Relaxed structures from a DFT study of TiCl4 adsorbed on bare GaP(110)

They can include metastable forms and reference structures, such as a clean host or a free molecule. Learned potentials proposed many of the starting structures, and made any amorphous part.

A slab (Cl4Ga30P30Ti), relaxed in r2SCAN+rVV10 with the first 24 atoms held:
65
Lattice="11.5331 0 0 0 10.8735 0 0 0 29" pbc="T T F"
P 1.923 1.507 5
P 5.767 1.509 5
P 9.61 1.507 5
P 1.922 6.945 5.001
P 5.767 6.945 5
P 9.611 6.945 5.001
Ga 0 0.376 5.609
Ga 3.845 0.375 5.609
Ga 7.688 0.375 5.609
Ga 0 5.812 5.609
Ga 3.845 5.813 5.609
Ga 7.689 5.813 5.609
Ga 1.923 2.694 7.054
Ga 5.767 2.695 7.055
Ga 9.611 2.694 7.054
P 0 4.058 7.123
P 3.844 4.06 7.124
P 7.689 4.06 7.124
Ga 1.922 8.131 7.055
Ga 5.767 8.131 7.055
Ga 9.611 8.131 7.055
P 0 9.496 7.125
P 3.844 9.496 7.125
P 7.689 9.496 7.125
Ga 3.838 0.02 9.031
P 1.917 1.385 9.042
P 5.767 1.387 9.043
P 9.61 1.375 9.045
Ga 3.833 5.439 9.044
P 1.916 6.818 9.05
P 5.771 6.802 9.046
P 9.618 6.818 9.044
Ga 7.686 0.003 9.057
Ga 0.002 5.424 9.052
Ga 7.706 5.435 9.05
Ga 0.001 10.872 9.053
P 3.843 4.035 10.95
Ga 5.74 8.222 10.944
P 3.825 9.543 10.935
P 0.008 4.02 10.961
P 7.701 4.038 10.961
Ga 9.611 8.141 11.021
Ga 1.927 8.15 11.027
P -0.001 9.506 10.986
P 7.692 9.52 10.993
Ga 1.93 2.64 11.069
Ga 5.776 2.667 11.053
Ga 9.616 2.653 11.057
Ga 0.02 0.375 12.537
Ga 7.793 5.744 12.513
Ga 3.693 5.751 12.469
Ga 11.522 5.776 12.452
Ga 7.674 0.315 12.645
Ga 3.904 0.234 12.68
P 5.738 6.823 12.908
P 1.958 1.476 13.119
P 9.622 1.501 13.119
P 5.775 1.551 13.095
P 1.868 6.954 13.104
P 9.649 6.961 13.082
Cl 4.126 9.419 14.428
Cl 7.518 9.634 14.874
Ti 5.968 8.018 15.127
Cl 7.364 6.327 15.621
Cl 4.831 7.756 16.996

A slab (Cl4Ga30P30Ti), relaxed in r2SCAN+rVV10 with the first 24 atoms held:
65
Lattice="11.5331 0 0 0 10.8735 0 0 0 29" pbc="T T F"
P 1.923 1.507 5
P 5.767 1.509 5
P 9.61 1.507 5
P 1.922 6.945 5.001
P 5.767 6.945 5
P 9.611 6.945 5.001
Ga 0 0.376 5.609
Ga 3.845 0.375 5.609
Ga 7.688 0.375 5.609
Ga 0 5.812 5.609
Ga 3.845 5.813 5.609
Ga 7.689 5.813 5.609
Ga 1.923 2.694 7.054
Ga 5.767 2.695 7.055
Ga 9.611 2.694 7.054
P 0 4.058 7.123
P 3.844 4.06 7.124
P 7.689 4.06 7.124
Ga 1.922 8.131 7.055
Ga 5.767 8.131 7.055
Ga 9.611 8.131 7.055
P 0 9.496 7.125
P 3.844 9.496 7.125
P 7.689 9.496 7.125
P 1.919 1.37 9.038
P 5.767 1.358 9.032
P 9.614 1.37 9.038
Ga 0 5.435 9.045
Ga 3.835 5.457 9.036
Ga 7.698 5.457 9.036
P 1.914 6.824 9.043
P 9.619 6.825 9.043
P 5.767 6.824 9.055
Ga 0 10.861 9.056
Ga 3.832 10.861 9.066
Ga 7.702 10.86 9.067
Ga 5.767 2.832 10.869
Ga 1.907 2.661 11.029
Ga 9.626 2.661 11.028
P 0 4.05 10.953
P 3.803 4.073 10.955
P 7.73 4.073 10.955
Ga 1.921 8.12 11.046
Ga 9.612 8.12 11.046
P 0 9.494 10.989
P 3.846 9.483 10.977
P 7.688 9.484 10.98
Ga 5.767 8.112 11.072
Ga 0 0.385 12.506
Ga 0 5.791 12.482
Ga 3.839 5.805 12.499
Ga 7.695 5.805 12.5
Ga 3.703 0.142 12.726
Ga 7.828 0.144 12.73
P 5.764 1.424 12.776
P 1.898 1.543 13.097
P 9.636 1.544 13.096
P 1.914 6.932 13.1
P 5.767 6.908 13.118
P 9.619 6.932 13.101
Cl 4.135 9.901 14.743
Cl 7.403 9.901 14.752
Ti 5.774 0.888 15.031
Cl 7.411 2.071 15.92
Cl 4.14 2.048 15.954
